Relaxed structures from a DFT study of one H2 molecule in amorphous Al2SiO5

They can include metastable forms, forms that only their symmetry keeps from distorting, and reference structures, such as a clean host or a free molecule. Many lattices were held, and may come from another functional. Learned potentials proposed many of the starting structures, and made any amorphous part.

A cell of the film with one added H2 (28 Al, 2 H, 70 O and 14 Si atoms), relaxed in r2SCAN+rVV10:
114
Lattice="10.8917 -0.079 0.1171 -0.082 11.3773 -0.0126 0.1169 -0.006 10.499" pbc="T T T"
Si 7.94 9.816 0.125
Al 9.342 3.252 0.232
O 0.662 11.327 0.34
O 1.859 6.3 0.435
O 6.223 6.283 0.436
Al 0.301 7.67 0.591
O 8.27 8.258 0.644
O 1.721 8.866 0.557
O 5.254 0.771 0.9
O 10.772 2.52 0.87
Al 3.802 2.045 1.013
Si 0.877 10.109 1.306
O 4.034 7.474 1.368
O 7.184 10.609 1.361
O 2.099 2.107 1.485
O 8.658 4.142 1.547
O 10.416 9.076 1.506
Al 2.891 6.1 1.841
H 9.808 0.354 1.93
Si 6.556 0.62 1.879
O 7.401 1.986 1.894
O 4.33 5.112 2.03
O 10.335 6.681 2.02
Si 0.83 2.924 2.053
Al 5.512 6.595 2.05
O 1.209 4.493 2.296
Al 9.022 7.95 2.251
H 9.594 -0.043 2.525
O 4.312 2.376 2.74
Si 7.73 3.455 2.676
O 7.041 7.409 2.739
O 1.667 10.327 2.676
O 6.413 4.34 2.985
Al 0.482 5.893 3.068
O 0.143 2.293 3.331
O 2.112 6.704 3.299
O 6.091 0.374 3.436
Al 4.735 3.978 3.48
O 9.102 8.639 3.824
O 4.992 6.896 3.955
O 8.466 3.122 4.062
Al 4.545 1.301 4.159
Si 6.387 7.709 4.214
Al 9.622 1.891 4.34
Al 2.209 10.069 4.273
O 6.009 9.304 4.45
O 8.651 0.416 4.611
O 3.645 11.149 4.587
O 3.494 4.824 4.697
O 10.688 5.747 4.734
Al 7.075 10.83 4.669
Al 3.251 6.739 4.819
O 2.454 2.148 4.999
O 5.18 2.771 5.014
O 3.22 8.722 5.045
O 0.817 10.289 5.31
O 7.446 7.355 5.394
Si 8.77 8.354 5.365
Al 4.63 9.948 5.514
O 10.566 1.368 5.817
Al 2.826 3.671 5.848
O 8.248 9.801 5.922
O 5.997 -0.036 5.954
Si 1.251 1.759 6.048
Si 0.115 6.61 5.974
O 1.709 6.961 6.098
O 10.025 7.835 6.214
Al 9.348 11.247 6.184
Al 5.519 3.476 6.576
O 4.076 6.768 6.603
O 1.227 3.289 6.736
O 6.058 5.093 6.82
Si 0.999 10.517 6.921
O 1.846 0.601 7.011
Al 2.959 8.187 7.077
O 4.506 9.295 7.146
O 3.877 3.453 7.266
O 10.533 5.574 7.301
Al 6.657 0.617 7.427
O 8.395 0.639 7.454
Si 5.188 6.169 7.637
O 1.819 9.385 7.626
O 10.373 10.712 7.571
O 6.463 2.387 7.664
O 8.513 4.002 7.65
Si 9.373 5.23 8.346
O 5.946 7.408 8.403
Al 0.732 3.471 8.494
O 1.945 5.081 8.492
Si 7.615 3.099 8.65
Al 5.563 9.262 8.555
O 5.733 11.179 8.667
Al 9.628 0.598 8.826
O 0.134 1.743 8.81
O 8.487 6.383 8.942
O 2.952 7.506 8.915
Al 3.417 3.921 8.964
O 4.593 5.343 8.972
Si 1.73 6.449 9.286
O 0.298 7.17 9.405
O 2.073 2.962 9.479
O 10.236 4.305 9.455
O 7.099 9.135 9.463
O 8.557 2.111 9.573
O 6.956 3.996 9.763
Al 7.308 7.298 9.796
O 4.459 9.537 9.977
O 9.09 10.796 9.991
Al 4.571 11.291 9.976
O 3.271 0.876 10.154
Al 1.47 1.466 10.254
Al 5.565 4.753 10.414
O 4.407 3.407 10.455
Al 3.397 8.295 10.515

A cell of the film with one added H2 (28 Al, 2 H, 70 O and 14 Si atoms), relaxed in r2SCAN+rVV10:
114
Lattice="10.8917 -0.079 0.1171 -0.082 11.3773 -0.0126 0.1169 -0.006 10.499" pbc="T T T"
Si 7.966 9.812 0.136
Al 9.35 3.239 0.208
O 0.671 11.321 0.334
O 6.238 6.293 0.44
O 1.876 6.246 0.486
Al 0.283 7.689 0.63
O 1.715 8.856 0.595
O 8.297 8.254 0.661
O 10.761 2.478 0.829
O 5.27 0.766 0.888
Al 3.805 2.043 1
Si 0.878 10.129 1.329
O 2.106 2.108 1.444
O 4.077 7.548 1.365
O 7.223 10.602 1.382
O 8.638 4.156 1.486
O 10.411 9.108 1.556
Al 2.97 6.208 1.844
Si 6.575 0.613 1.863
O 7.434 1.965 1.853
O 4.366 5.153 2.023
Al 5.549 6.63 2.048
Si 0.777 2.778 2.059
O 10.338 6.693 2.051
Al 9.025 7.961 2.291
O 0.997 4.32 2.465
Si 7.761 3.433 2.628
O 4.315 2.383 2.728
O 1.696 10.345 2.679
O 7.054 7.419 2.767
O 6.44 4.288 2.995
Al 0.471 5.845 3.076
O 0.144 1.848 3.179
O 2.118 6.652 3.297
O 6.103 0.39 3.42
Al 4.749 3.981 3.476
O 9.083 8.63 3.874
O 8.591 3.066 3.951
O 4.986 6.915 3.953
Al 4.578 1.302 4.139
Si 6.37 7.736 4.229
Al 9.652 1.772 4.264
Al 2.211 10.095 4.282
O 5.986 9.331 4.426
O 8.666 0.344 4.566
O 3.644 11.177 4.595
O 3.516 4.834 4.705
Al 7.068 10.822 4.657
O 10.701 5.808 4.751
Al 3.249 6.744 4.834
O 2.397 2.188 4.969
O 5.177 2.77 5.013
O 3.221 8.738 5.039
H 8.459 4.889 5.133
O 0.814 10.284 5.316
Si 8.742 8.368 5.415
H 7.929 5.268 5.487
O 7.382 7.421 5.453
Al 4.622 9.966 5.517
O 10.544 1.384 5.805
Al 2.809 3.683 5.838
O 5.995 -0.015 5.936
Si 1.225 1.782 6.041
Si 0.111 6.646 5.999
O 8.219 9.813 5.965
O 1.707 7.001 6.117
Al 9.345 11.245 6.179
O 9.994 7.849 6.27
Al 5.5 3.483 6.575
O 4.066 6.78 6.619
O 1.209 3.311 6.734
O 6.038 5.098 6.836
Si 1 10.533 6.923
O 1.838 0.623 6.991
Al 2.952 8.199 7.096
O 4.513 9.302 7.146
O 3.861 3.466 7.26
O 10.546 5.588 7.316
Al 6.665 0.632 7.407
O 8.399 0.661 7.433
O 1.832 9.418 7.645
O 10.371 10.72 7.566
O 6.455 2.397 7.654
O 8.513 4.008 7.666
Si 5.179 6.179 7.654
Si 9.38 5.233 8.35
O 5.95 7.416 8.409
Al 0.731 3.475 8.489
O 1.946 5.09 8.515
Al 5.585 9.268 8.548
Si 7.601 3.108 8.649
O 5.764 11.181 8.652
Al 9.619 0.609 8.816
O 0.127 1.745 8.784
O 8.496 6.392 8.94
Al 3.414 3.928 8.966
O 4.582 5.36 8.989
O 2.941 7.515 8.951
Si 1.737 6.438 9.34
O 2.079 2.945 9.446
O 10.245 4.306 9.453
O 0.307 7.161 9.46
O 7.105 9.131 9.488
O 8.542 2.11 9.561
O 6.93 4.001 9.754
Al 7.322 7.301 9.8
O 4.468 9.561 9.957
O 9.096 10.795 9.979
Al 4.593 11.309 9.951
O 3.286 0.876 10.13
Al 1.472 1.46 10.23
Al 5.556 4.764 10.431
O 4.401 3.417 10.459
Al 3.399 8.347 10.511

A cell of the film with one added H2 (28 Al, 2 H, 70 O and 14 Si atoms), relaxed in r2SCAN+rVV10:
114
Lattice="10.8917 -0.079 0.1171 -0.082 11.3773 -0.0126 0.1169 -0.006 10.499" pbc="T T T"
Si 7.953 9.819 0.144
Al 9.339 3.243 0.216
O 0.665 11.315 0.327
O 6.226 6.281 0.438
O 1.883 6.244 0.493
Al 0.289 7.678 0.648
O 1.716 8.847 0.599
O 8.293 8.256 0.65
O 10.765 2.488 0.818
O 5.298 0.781 0.884
Al 3.802 2.051 1.007
Si 0.877 10.123 1.322
O 4.077 7.532 1.377
O 7.241 10.61 1.407
O 2.098 2.099 1.463
O 8.65 4.155 1.512
O 10.411 9.103 1.543
Si 6.589 0.622 1.877
O 7.447 1.978 1.91
Al 2.96 6.198 1.86
O 4.342 5.14 2.046
Si 0.77 2.795 2.056
Al 5.547 6.592 2.057
O 10.332 6.698 2.075
Al 9.011 7.965 2.275
O 1.024 4.341 2.43
O 4.321 2.376 2.73
Si 7.758 3.464 2.666
O 1.697 10.345 2.671
O 7.059 7.395 2.752
O 6.427 4.325 2.992
Al 0.466 5.835 3.085
O 0.086 1.92 3.187
O 2.106 6.657 3.308
O 6.101 0.369 3.425
Al 4.74 3.979 3.481
O 9.03 8.712 3.823
O 8.548 3.149 4.03
O 5.002 6.896 3.964
Al 4.593 1.29 4.136
Si 6.397 7.704 4.227
Al 9.613 1.84 4.303
Al 2.217 10.097 4.274
O 6.009 9.296 4.452
O 8.647 0.386 4.585
O 3.652 11.171 4.594
O 3.514 4.831 4.71
Al 7.08 10.805 4.656
O 10.698 5.721 4.763
Al 3.255 6.739 4.835
O 2.38 2.2 4.967
O 5.184 2.763 5.005
O 3.22 8.733 5.031
O 0.822 10.311 5.303
O 7.459 7.357 5.408
Si 8.766 8.379 5.367
Al 4.626 9.95 5.513
O 10.535 1.408 5.816
Al 2.8 3.688 5.843
O 6 -0.038 5.935
Si 1.219 1.791 6.046
Si 0.125 6.622 5.973
O 8.24 9.807 5.96
O 1.721 6.967 6.105
O 10.065 7.868 6.143
Al 9.342 11.265 6.176
Al 5.504 3.485 6.563
O 4.076 6.783 6.614
O 1.206 3.319 6.746
O 6.056 5.1 6.806
Si 1.007 10.545 6.911
O 1.847 0.632 6.99
Al 2.948 8.191 7.096
O 4.496 9.301 7.148
O 3.865 3.465 7.253
O 10.523 5.642 7.331
Al 6.656 0.625 7.404
O 8.391 0.658 7.439
O 6.455 2.393 7.641
O 8.52 4 7.628
Si 5.199 6.178 7.634
O 1.811 9.403 7.626
O 10.382 10.755 7.554
Si 9.368 5.221 8.347
O 5.96 7.42 8.395
H 9.443 8.976 8.448
Al 0.736 3.464 8.504
O 1.948 5.082 8.522
Si 7.613 3.1 8.624
H 9.589 8.272 8.626
Al 5.562 9.271 8.553
O 5.746 11.182 8.648
Al 9.618 0.621 8.818
O 0.136 1.741 8.789
Al 3.42 3.925 8.96
O 4.599 5.351 8.964
O 8.457 6.333 8.977
O 2.935 7.51 8.953
O 10.237 4.295 9.443
Si 1.74 6.427 9.351
O 2.091 2.936 9.452
O 0.302 7.129 9.486
O 7.052 9.14 9.533
O 8.55 2.114 9.553
O 6.948 3.988 9.738
Al 7.309 7.306 9.809
O 4.444 9.564 9.96
O 9.064 10.819 9.979
Al 4.597 11.311 9.967
O 3.29 0.875 10.156
Al 1.473 1.457 10.24
Al 5.572 4.756 10.398
O 4.405 3.423 10.46
Al 3.4 8.333 10.522

A cell of the film with one added H2 (28 Al, 2 H, 70 O and 14 Si atoms), relaxed in r2SCAN+rVV10:
114
Lattice="10.8917 -0.079 0.1171 -0.082 11.3773 -0.0126 0.1169 -0.006 10.499" pbc="T T T"
Si 8.01 9.801 0.136
Al 9.378 3.238 0.227
O 6.284 6.256 0.44
O 0.705 11.317 0.355
O 1.889 6.249 0.493
Al 0.343 7.669 0.637
O 1.774 8.852 0.612
O 8.328 8.24 0.658
O 10.817 2.501 0.826
O 5.38 0.814 0.859
Al 3.854 2.047 1.013
O 4.119 7.471 1.344
Si 0.913 10.114 1.336
O 7.284 10.605 1.385
O 2.148 2.115 1.47
O 8.699 4.155 1.528
O 10.452 9.086 1.54
Si 6.651 0.624 1.869
O 7.524 1.971 1.923
Al 2.986 6.162 1.853
Si 0.819 2.809 2.066
O 4.371 5.112 2.064
Al 5.588 6.555 2.061
O 10.376 6.681 2.054
H 4.62 9.734 2.187
H 4.019 10.175 2.195
Al 9.063 7.943 2.279
O 1.081 4.355 2.448
O 4.373 2.354 2.737
Si 7.808 3.463 2.68
O 1.7 10.342 2.703
O 7.095 7.389 2.755
O 6.469 4.319 2.995
Al 0.505 5.851 3.092
O 0.127 1.944 3.201
O 2.152 6.658 3.307
O 6.16 0.366 3.419
Al 4.779 3.962 3.49
O 9.129 8.633 3.853
O 5.035 6.892 3.96
Al 4.655 1.274 4.145
O 8.586 3.149 4.053
Si 6.431 7.698 4.228
Al 9.655 1.838 4.318
Al 2.246 10.092 4.297
O 6.05 9.294 4.45
O 8.697 0.376 4.587
O 3.687 11.171 4.61
O 3.551 4.821 4.719
Al 7.125 10.803 4.66
O 10.709 5.795 4.759
Al 3.293 6.732 4.833
O 2.415 2.188 4.978
O 5.231 2.756 5.009
O 3.262 8.731 5.039
O 0.849 10.284 5.326
O 7.48 7.349 5.418
Si 8.803 8.351 5.395
Al 4.668 9.945 5.515
O 10.576 1.391 5.83
Al 2.839 3.675 5.85
O 6.039 -0.03 5.929
O 8.271 9.797 5.944
Si 0.155 6.638 6
Si 1.259 1.779 6.06
O 1.754 6.98 6.114
Al 9.39 11.239 6.18
O 10.058 7.858 6.258
Al 5.549 3.478 6.567
O 4.115 6.773 6.613
O 1.247 3.306 6.759
O 6.1 5.093 6.802
Si 1.041 10.525 6.933
O 1.877 0.615 7.003
Al 2.998 8.187 7.1
O 4.555 9.289 7.146
O 3.91 3.453 7.256
O 10.592 5.595 7.326
Al 6.702 0.619 7.404
O 8.437 0.642 7.441
O 6.506 2.388 7.643
O 8.569 3.999 7.634
Si 5.241 6.169 7.63
O 1.873 9.403 7.645
O 10.411 10.71 7.571
Si 9.422 5.223 8.347
O 6.001 7.404 8.401
Al 0.775 3.452 8.516
O 1.989 5.072 8.539
Al 5.624 9.259 8.548
Si 7.67 3.088 8.624
O 5.797 11.172 8.648
Al 9.666 0.593 8.821
O 0.176 1.726 8.802
O 8.532 6.374 8.943
Al 3.461 3.917 8.96
O 4.646 5.338 8.958
O 2.987 7.499 8.955
Si 1.774 6.433 9.341
O 2.143 2.911 9.444
O 10.276 4.293 9.454
O 0.348 7.166 9.456
O 7.143 9.124 9.49
O 8.597 2.098 9.559
O 7.011 3.984 9.739
Al 7.361 7.289 9.806
O 4.516 9.546 9.958
O 9.146 10.777 9.979
Al 4.657 11.3 9.976
O 3.339 0.849 10.191
Al 1.519 1.45 10.257
Al 5.625 4.743 10.382
O 4.452 3.418 10.458
Al 3.452 8.326 10.521

A cell of the film with one added H2 (28 Al, 2 H, 70 O and 14 Si atoms), relaxed in r2SCAN+rVV10:
114
Lattice="10.8917 -0.079 0.1171 -0.082 11.3773 -0.0126 0.1169 -0.006 10.499" pbc="T T T"
Al 9.311 3.233 0.21
O 0.628 11.305 0.347
O 6.215 6.285 0.426
O 1.869 6.247 0.457
Al 0.292 7.645 0.594
O 1.704 8.843 0.56
O 8.213 8.28 0.661
O 5.209 0.858 0.848
O 10.712 2.461 0.838
Al 3.737 2.062 0.99
O 7.082 10.688 1.191
Si 0.849 10.09 1.309
O 4.062 7.539 1.367
O 2.046 2.073 1.47
O 8.594 4.172 1.47
O 10.394 9.045 1.525
Si 6.501 0.674 1.824
Al 2.941 6.205 1.835
O 7.405 1.996 1.925
O 4.325 5.146 2.013
O 10.324 6.608 1.962
Si 0.723 2.777 2.071
Al 5.536 6.603 2.05
Al 9.014 7.859 2.244
O 0.989 4.32 2.447
O 4.267 2.395 2.719
Si 7.733 3.497 2.651
O 1.662 10.298 2.665
O 7.051 7.417 2.767
H 7.82 10.17 2.878
O 6.397 4.347 2.987
Al 0.434 5.834 3.07
O 0.043 1.918 3.22
O 2.084 6.646 3.287
O 6.033 0.361 3.371
H 8.393 10.037 3.356
Al 4.711 3.988 3.463
O 4.984 6.882 3.949
O 9.31 8.314 3.875
O 8.564 3.25 4.003
Al 4.502 1.3 4.124
Si 6.366 7.702 4.241
Al 2.186 10.06 4.266
Al 9.583 1.922 4.359
O 5.97 9.29 4.449
Al 7.052 10.834 4.607
O 3.616 11.148 4.581
O 8.533 0.558 4.697
O 3.486 4.82 4.695
O 10.667 5.778 4.754
Al 3.226 6.726 4.823
O 2.404 2.154 4.97
O 5.154 2.757 4.994
O 3.196 8.709 5.029
O 0.791 10.272 5.296
O 7.42 7.364 5.427
Si 8.809 8.276 5.384
Al 4.607 9.944 5.503
O 10.534 1.401 5.836
Al 2.805 3.662 5.834
O 8.312 9.792 5.759
O 5.901 11.315 5.909
Si 1.228 1.755 6.046
Si 0.103 6.598 6.009
O 1.698 6.957 6.11
Al 9.314 11.27 6.171
O 9.991 7.798 6.356
Al 5.493 3.471 6.554
O 4.059 6.767 6.596
O 1.22 3.285 6.735
O 6.034 5.088 6.801
Si 0.973 10.504 6.905
O 1.829 0.587 6.988
Al 2.937 8.181 7.077
O 4.478 9.291 7.137
O 3.857 3.441 7.253
O 10.544 5.517 7.312
Al 6.629 0.611 7.389
O 8.357 0.583 7.473
O 10.348 10.709 7.544
O 6.45 2.379 7.623
O 8.486 3.999 7.647
Si 5.169 6.161 7.627
O 1.794 9.378 7.622
Si 9.363 5.213 8.346
O 5.924 7.402 8.395
Al 0.707 3.464 8.483
O 1.943 5.077 8.49
Al 5.551 9.269 8.534
Si 7.58 3.09 8.633
O 5.707 11.186 8.636
Al 9.608 0.58 8.816
O 0.109 1.729 8.781
O 8.486 6.375 8.942
O 2.949 7.507 8.933
Al 3.386 3.914 8.953
O 4.57 5.34 8.958
Si 1.743 6.429 9.307
O 0.308 7.144 9.414
O 7.122 9.13 9.384
O 2.04 2.95 9.471
O 10.217 4.285 9.452
O 8.518 2.098 9.556
O 6.896 3.978 9.735
Al 7.292 7.295 9.769
Al 4.547 11.321 9.943
O 4.468 9.561 9.968
O 9.131 10.763 9.987
O 3.224 0.868 10.122
Al 1.422 1.448 10.236
Al 5.528 4.759 10.407
O 4.355 3.427 10.454
Al 3.397 8.335 10.504
Si 8.039 9.815 10.569

A cell of the film (28 Al, 70 O and 14 Si atoms), relaxed in r2SCAN+rVV10:
112
Lattice="10.8917 -0.079 0.1171 -0.082 11.3773 -0.0126 0.1169 -0.006 10.499" pbc="T T T"
Si 7.967 9.813 0.13
Al 9.338 3.245 0.214
O 0.662 11.328 0.344
O 6.231 6.288 0.434
O 1.869 6.253 0.485
Al 0.283 7.688 0.623
O 1.714 8.859 0.584
O 8.294 8.254 0.651
O 10.768 2.497 0.815
O 5.296 0.785 0.882
Al 3.801 2.05 1.006
Si 0.878 10.126 1.325
O 4.07 7.537 1.371
O 7.237 10.611 1.379
O 2.099 2.118 1.46
O 8.649 4.151 1.514
O 10.411 9.106 1.546
Al 2.955 6.2 1.85
Si 6.589 0.619 1.871
O 7.452 1.971 1.91
O 4.346 5.145 2.031
Al 5.544 6.61 2.05
O 10.333 6.693 2.042
Si 0.765 2.8 2.059
Al 9.02 7.959 2.28
O 1.006 4.342 2.456
O 4.322 2.375 2.729
Si 7.76 3.457 2.668
O 1.701 10.337 2.674
O 7.056 7.411 2.754
O 6.428 4.317 2.995
Al 0.456 5.854 3.081
O 0.086 1.907 3.18
O 2.107 6.656 3.303
O 6.099 0.364 3.419
Al 4.739 3.98 3.475
O 9.093 8.639 3.857
O 8.552 3.14 4.031
O 4.997 6.897 3.956
Al 4.588 1.289 4.136
Si 6.389 7.705 4.23
Al 9.615 1.826 4.299
Al 2.214 10.089 4.277
O 6.003 9.299 4.452
O 8.648 0.373 4.579
O 3.649 11.167 4.594
O 3.51 4.827 4.704
O 10.656 5.818 4.746
Al 7.072 10.808 4.661
Al 3.249 6.737 4.832
O 2.383 2.185 4.966
O 5.179 2.762 5.007
O 3.222 8.73 5.036
O 0.816 10.285 5.306
O 7.439 7.353 5.417
Si 8.761 8.357 5.397
Al 4.625 9.951 5.515
O 10.536 1.39 5.813
Al 2.805 3.675 5.837
O 5.994 -0.028 5.936
O 8.223 9.801 5.946
Si 1.219 1.78 6.045
Si 0.11 6.646 5.992
O 1.71 6.983 6.106
Al 9.341 11.244 6.174
O 10.016 7.867 6.264
Al 5.504 3.484 6.564
O 4.07 6.777 6.612
O 1.209 3.309 6.74
O 6.052 5.099 6.807
Si 0.998 10.527 6.914
O 1.835 0.616 6.989
Al 2.953 8.192 7.093
O 4.506 9.298 7.148
O 3.865 3.463 7.253
O 10.545 5.594 7.312
Al 6.659 0.629 7.405
O 8.394 0.651 7.434
O 6.458 2.397 7.646
O 8.511 4.016 7.636
Si 5.193 6.175 7.635
O 1.824 9.404 7.634
O 10.369 10.716 7.557
Si 9.377 5.235 8.341
O 5.956 7.414 8.398
Al 0.731 3.468 8.496
O 1.947 5.085 8.521
Al 5.578 9.268 8.549
Si 7.612 3.109 8.63
O 5.753 11.182 8.65
Al 9.622 0.605 8.811
O 0.13 1.74 8.783
O 8.494 6.39 8.938
O 2.945 7.51 8.95
Al 3.417 3.925 8.958
O 4.596 5.35 8.967
Si 1.737 6.438 9.338
O 2.088 2.933 9.441
O 10.233 4.303 9.445
O 0.306 7.161 9.451
O 7.099 9.134 9.486
O 8.546 2.113 9.553
O 6.951 4.003 9.744
Al 7.32 7.302 9.797
O 4.47 9.56 9.965
O 9.099 10.791 9.97
Al 4.599 11.31 9.965
O 3.287 0.869 10.159
Al 1.469 1.463 10.241
Al 5.567 4.759 10.407
O 4.406 3.419 10.455
Al 3.4 8.341 10.515

A cell of the film with one added H2 (28 Al, 2 H, 70 O and 14 Si atoms), relaxed in r2SCAN+rVV10:
114
Lattice="11.0831 -0.0884 0.2983 -0.0924 10.9986 0.2826 0.3009 0.2823 11.0026" pbc="T T T"
O 2.789 7.239 0.791
Si 1.619 8.355 0.794
O 4.746 0.021 0.971
O 0.125 1.48 0.959
Si 4.125 6.329 0.956
O 0.22 7.734 1.232
Al 6.731 7.761 1.262
Al 9.541 1.323 1.427
Al 1.661 1.968 1.408
O 8.902 10.673 1.363
O 9.463 4.868 1.747
O 5.272 7.11 1.753
O 2.024 9.556 1.782
O 7.092 3.272 1.886
O 3.843 5.07 1.901
Al 9.835 6.766 1.887
O 8.39 7.817 1.853
O 6.569 9.375 2.091
O 1.802 3.538 2.296
Al 8.321 9.48 2.449
O 4.4 2.6 2.595
Si 5.462 10.491 2.567
Si 3.389 3.819 2.727
O 6.474 0.665 2.863
O 2.084 0.927 2.948
Al 8.517 3.866 2.865
O 9.191 2.148 2.997
Al 6.06 2.327 2.963
Al 2.671 10.234 3.212
O 4.334 9.926 3.52
O 9.788 6.631 3.648
Al 0.975 4.219 3.85
O 7.679 5.039 3.88
O 1.269 5.907 4.01
O 8.804 9.818 4.044
O 3.118 4.089 4.31
Al 0.098 7.103 4.334
O 0.741 2.506 4.412
O 10.08 4.069 4.397
O 0.082 8.833 4.433
Si 1.422 0.899 4.54
Al 10.048 2.217 4.575
O 6.607 2.808 4.598
O 10.845 0.311 4.779
O 2.104 10.29 4.944
Al 9.084 5.55 4.959
Si 10.044 9.811 5.031
O 5.277 6.04 5.118
Al 6.571 4.616 5.218
H 4.635 0.722 5.268
H 4.352 1.333 5.598
Al 3.9 4.926 5.601
Al 7.14 1.622 5.815
O 3.993 8.24 5.799
O 6.741 8.267 5.761
O 8.932 1.947 5.947
O 10.201 6.486 6.042
O 6.874 10.918 5.968
O 1.869 1.224 6.111
Si 5.341 7.426 6.078
Al 2.554 9.081 6.224
O 7.873 5.136 6.307
O 5.194 3.964 6.359
Si 7.451 9.54 6.481
O 9.208 9.652 6.518
O 2.7 5.295 6.704
O 1.181 8.125 6.901
O 6.701 2.184 7.423
Si 1.125 1.21 7.526
O 5.418 6.924 7.607
Al 10.624 6.995 7.639
Al 9.222 2.218 7.678
Si 5.669 3.387 7.849
O 2.73 9.847 7.838
O 11.091 2.335 7.904
O 0.457 5.674 8.007
O 0.244 10.771 8.021
Al 8.041 5.161 8.107
Si 2.104 5.533 8.14
O 7.43 9.389 8.096
O 9.285 3.87 8.238
Al 1.13 9.15 8.444
Al 9.572 10.092 8.431
O 8.913 6.65 8.479
O 9.002 0.741 8.567
O 4.281 3.032 8.598
O 6.509 4.5 8.609
O 2.116 1.463 8.755
O 10.515 8.395 8.79
Al 11.015 3.922 8.861
O 1.941 4.027 8.902
O 2.813 6.722 8.908
Al 4.541 7.034 9.101
Si 2.919 2.733 9.409
Al 3.496 9.985 9.4
O 4.41 0.449 9.492
O 4.828 8.81 9.489
Al 6.54 9.281 9.588
Al 9.042 7.84 9.88
O 9.089 9.668 10.112
O 1.952 9.274 10.175
Al 8.641 0.307 10.363
O 6.763 10.86 10.438
Si 5.549 0.851 10.539
O 10.765 4.17 10.543
O 4.927 6.139 10.511
O 7.287 7.976 10.511
O 6.088 2.348 10.575
O 8.157 4.769 10.605
O 8.769 2.038 11.018
O 2.971 2.558 10.992
O 9.883 6.747 10.989
Al 7.453 3.254 11.128
Si 9.639 5.131 11.104

A cell of the film with one added H2 (28 Al, 2 H, 70 O and 14 Si atoms), relaxed in r2SCAN+rVV10:
114
Lattice="11.0831 -0.0884 0.2983 -0.0924 10.9986 0.2826 0.3009 0.2823 11.0026" pbc="T T T"
O 2.871 7.337 0.755
Si 1.632 8.377 0.782
Si 4.145 6.342 0.949
O 4.735 0.008 0.96
O 0.119 1.472 0.966
O 0.27 7.686 1.242
Al 6.75 7.754 1.264
Al 9.533 1.328 1.421
Al 1.655 1.958 1.415
O 8.886 10.684 1.357
O 9.466 4.875 1.745
O 5.33 7.034 1.776
O 8.411 7.838 1.845
O 1.984 9.602 1.761
O 7.099 3.278 1.882
O 3.738 5.103 1.868
Al 9.848 6.77 1.887
O 6.558 9.366 2.096
O 1.779 3.524 2.311
Al 8.311 9.496 2.449
O 4.4 2.64 2.563
Si 5.452 10.493 2.56
Si 3.369 3.839 2.716
O 6.463 0.673 2.841
Al 6.052 2.337 2.949
Al 8.525 3.868 2.866
O 2.087 0.929 2.959
O 9.183 2.141 2.995
Al 2.654 10.222 3.21
H 2.812 7.28 3.505
H 3.424 7.715 3.545
O 4.323 9.929 3.512
O 9.767 6.629 3.65
Al 0.941 4.202 3.847
O 7.665 5.021 3.888
O 1.222 5.884 4.027
O 8.801 9.841 4.039
O 3.129 4.111 4.301
Al 0.072 7.101 4.342
O 0.729 2.503 4.431
O 10.057 4.057 4.387
O 0.069 8.831 4.427
Si 1.429 0.898 4.547
Al 10.037 2.202 4.574
O 6.567 2.79 4.605
O 10.849 0.311 4.787
O 2.102 10.281 4.947
Al 9.065 5.545 4.964
Si 10.039 9.817 5.028
O 5.278 6.05 5.131
Al 6.558 4.605 5.227
Al 3.899 4.932 5.604
Al 7.125 1.612 5.817
O 6.773 8.25 5.772
O 8.917 1.941 5.946
O 4.046 8.277 5.884
O 10.18 6.487 6.048
O 6.84 10.911 5.959
O 1.906 1.228 6.108
Si 5.373 7.419 6.111
Al 2.571 9.086 6.233
O 7.864 5.124 6.315
O 5.185 3.975 6.373
Si 7.448 9.547 6.479
O 9.201 9.669 6.512
O 2.693 5.31 6.698
O 1.189 8.127 6.898
O 6.651 2.15 7.416
Si 1.14 1.212 7.516
O 5.468 6.895 7.632
Al 10.617 6.994 7.641
Al 9.249 2.22 7.669
O 2.719 9.869 7.839
O 11.107 2.342 7.884
Si 5.657 3.373 7.853
O 0.46 5.684 8.01
O 0.24 10.782 7.999
Al 8.039 5.154 8.117
Si 2.106 5.541 8.139
O 7.438 9.405 8.097
O 9.296 3.869 8.232
Al 1.123 9.164 8.432
Al 9.566 10.101 8.423
O 8.912 6.647 8.486
O 9.003 0.752 8.561
O 4.271 3.042 8.613
O 6.525 4.459 8.623
O 2.108 1.467 8.762
O 10.507 8.405 8.775
Al 11.024 3.927 8.859
O 1.936 4.032 8.898
O 2.828 6.72 8.91
Al 4.555 7.035 9.103
Si 2.909 2.738 9.416
Al 3.493 9.989 9.395
O 4.408 0.453 9.487
O 4.831 8.816 9.469
Al 6.54 9.289 9.584
Al 9.043 7.849 9.878
O 9.097 9.679 10.108
O 1.937 9.285 10.162
Al 8.639 0.317 10.356
O 6.763 10.865 10.435
Si 5.545 0.853 10.537
O 10.768 4.177 10.541
O 4.951 6.141 10.51
O 7.29 7.989 10.511
O 6.083 2.349 10.589
O 8.163 4.781 10.6
O 8.771 2.05 11.007
O 2.959 2.563 10.999
O 9.889 6.759 10.989
Al 7.452 3.265 11.119
Si 9.645 5.14 11.102
